Relaxed structures: K(110) on Ta-ended TaN(10−12) (tungsten carbide structure)

The metal film is strained to fit the substrate, and the learned potential PET-MAD placed it. DFT then relaxed the substrate's upper half and the film's two nearest planes, with the rest of the film rigid.

The strained film alone (28 K atoms), relaxed in r2SCAN+rVV10:
28
Lattice="-10.429 5.2366 0 -0.0443 -13.0915 0 0 0 33.5921" pbc="T T F"
K -8.034 -7.32 16.373
K -0.453 -3.557 16.484
K -2.002 -12.068 16.628
K -9.519 -2.922 16.605
K -4.963 -2.946 16.639
K -3.557 -7.467 16.946
K -6.368 1.466 16.961
K -7.19 -4.789 20.28
K -10.114 4.192 20.277
K -8.703 -0.35 20.433
K -1.273 -9.627 20.481
K -2.686 -4.999 20.519
K -4.166 -0.597 20.514
K -5.74 -9.155 20.609
K -2.55 -11.787 24.306
K -4.027 -7.298 24.306
K -8.503 -6.924 24.306
K -1.028 -3.184 24.306
K -5.504 -2.81 24.306
K -9.98 -2.436 24.306
K -6.981 1.679 24.306
K -1.05 -9.729 28.055
K -5.526 -9.355 28.055
K -2.528 -5.241 28.055
K -7.004 -4.867 28.055
K -4.005 -0.753 28.055
K -8.481 -0.378 28.055
K -9.958 4.11 28.055

The substrate's slab alone (56 N and 56 Ta atoms), relaxed in r2SCAN+rVV10:
112
Lattice="-10.429 5.2366 0 -0.0443 -13.0915 0 0 0 33.5921" pbc="T T F"
N -5.092 -8.918 5.5
N -10.306 -6.3 5.5
N -3.777 -6.3 5.5
N -8.992 -3.681 5.5
N -2.462 -3.681 5.5
N -7.677 -1.063 5.5
N -1.148 -1.063 5.5
N -6.362 1.555 5.5
Ta -0.081 -9.795 6.269
Ta -5.295 -7.176 6.269
Ta -3.981 -4.558 6.269
Ta -9.195 -1.94 6.269
Ta -2.666 -1.94 6.269
Ta -7.881 0.679 6.269
Ta -1.351 0.678 6.269
Ta -6.566 3.297 6.269
N -1.952 -8.855 6.782
N -7.166 -6.237 6.782
N -0.637 -6.237 6.782
N -5.852 -3.619 6.782
N -4.537 -1 6.782
N -9.751 1.618 6.782
N -3.222 1.618 6.782
N -8.437 4.236 6.782
Ta -3.871 -9.531 7.394
Ta -9.085 -6.913 7.394
Ta -2.556 -6.913 7.394
Ta -7.77 -4.294 7.394
Ta -1.241 -4.294 7.394
Ta -6.456 -1.676 7.394
Ta -5.141 0.942 7.394
Ta -10.355 3.561 7.394
N -0.657 -11.144 8.01
N -5.872 -8.526 8.01
N -4.557 -5.907 8.01
N -9.772 -3.289 8.01
N -3.243 -3.289 8.01
N -8.457 -0.671 8.01
N -1.928 -0.671 8.01
N -7.142 1.947 8.01
Ta -1.282 -9.191 8.775
Ta -6.497 -6.573 8.775
Ta -5.182 -3.955 8.775
Ta -10.396 -1.337 8.775
Ta -3.867 -1.337 8.775
Ta -9.082 1.282 8.775
Ta -2.553 1.282 8.775
Ta -7.767 3.9 8.775
N -3.22 -8.218 9.154
N -8.435 -5.6 9.154
N -1.906 -5.6 9.154
N -7.12 -2.982 9.154
N -0.591 -2.982 9.154
N -5.805 -0.364 9.154
N -4.491 2.255 9.154
N -9.705 4.873 9.154
Ta -5.164 -8.882 9.999
Ta -10.378 -6.263 9.999
Ta -3.849 -6.263 9.999
Ta -9.063 -3.645 9.999
Ta -2.534 -3.645 9.999
Ta -7.749 -1.027 9.999
Ta -1.22 -1.027 9.999
Ta -6.434 1.592 9.999
N -1.892 -10.524 10.458
N -7.107 -7.906 10.458
N -0.578 -7.906 10.458
N -5.792 -5.288 10.458
N -4.477 -2.669 10.458
N -9.692 -0.051 10.458
N -3.163 -0.051 10.458
N -8.377 2.567 10.458
Ta -2.527 -8.566 11.258
Ta -7.741 -5.948 11.258
Ta -1.212 -5.948 11.258
Ta -6.427 -3.33 11.258
Ta -5.112 -0.712 11.258
Ta -10.326 1.907 11.258
Ta -3.797 1.907 11.258
Ta -9.012 4.525 11.258
N -4.472 -7.59 11.678
N -9.687 -4.972 11.678
N -3.157 -4.972 11.678
N -8.372 -2.353 11.678
N -1.843 -2.353 11.678
N -7.057 0.265 11.678
N -0.528 0.265 11.678
N -5.742 2.883 11.678
Ta -1.217 -10.863 12.566
Ta -6.432 -8.244 12.566
Ta -5.117 -5.626 12.566
Ta -10.332 -3.008 12.566
Ta -3.803 -3.008 12.566
Ta -9.017 -0.39 12.566
Ta -2.488 -0.389 12.566
Ta -7.702 2.229 12.566
N -3.185 -9.875 12.856
N -8.4 -7.257 12.856
N -1.871 -7.257 12.856
N -7.085 -4.638 12.856
N -0.556 -4.638 12.856
N -5.77 -2.02 12.856
N -4.456 0.598 12.856
N -9.67 3.216 12.856
Ta -3.835 -7.911 13.656
Ta -9.05 -5.293 13.656
Ta -2.521 -5.293 13.656
Ta -7.735 -2.674 13.656
Ta -1.206 -2.674 13.656
Ta -6.42 -0.056 13.656
Ta -5.106 2.562 13.656
Ta -10.32 5.18 13.656

The strained film alone (28 K atoms), relaxed in r2SCAN+rVV10:
28
Lattice="-10.429 5.2366 0 -0.0443 -13.0915 0 0 0 33.5921" pbc="T T F"
K -4.041 -7.39 15.782
K -8.517 -7.016 15.782
K -1.042 -3.275 15.782
K -5.518 -2.901 15.782
K -9.994 -2.527 15.782
K -2.52 1.213 15.782
K -6.996 1.587 15.782
K -1.076 -9.815 19.636
K -5.552 -9.441 19.636
K -2.553 -5.326 19.636
K -7.029 -4.952 19.636
K -4.03 -0.838 19.636
K -8.506 -0.464 19.636
K -9.983 4.025 19.636
K -4.046 -7.392 23.38
K -8.522 -7.018 23.38
K -1.047 -3.278 23.38
K -5.523 -2.904 23.38
K -9.999 -2.53 23.38
K -2.525 1.211 23.38
K -7 1.585 23.38
K -1.07 -9.823 27.129
K -5.545 -9.449 27.129
K -2.547 -5.335 27.129
K -7.023 -4.961 27.129
K -4.024 -0.846 27.129
K -8.5 -0.472 27.129
K -9.977 4.016 27.129
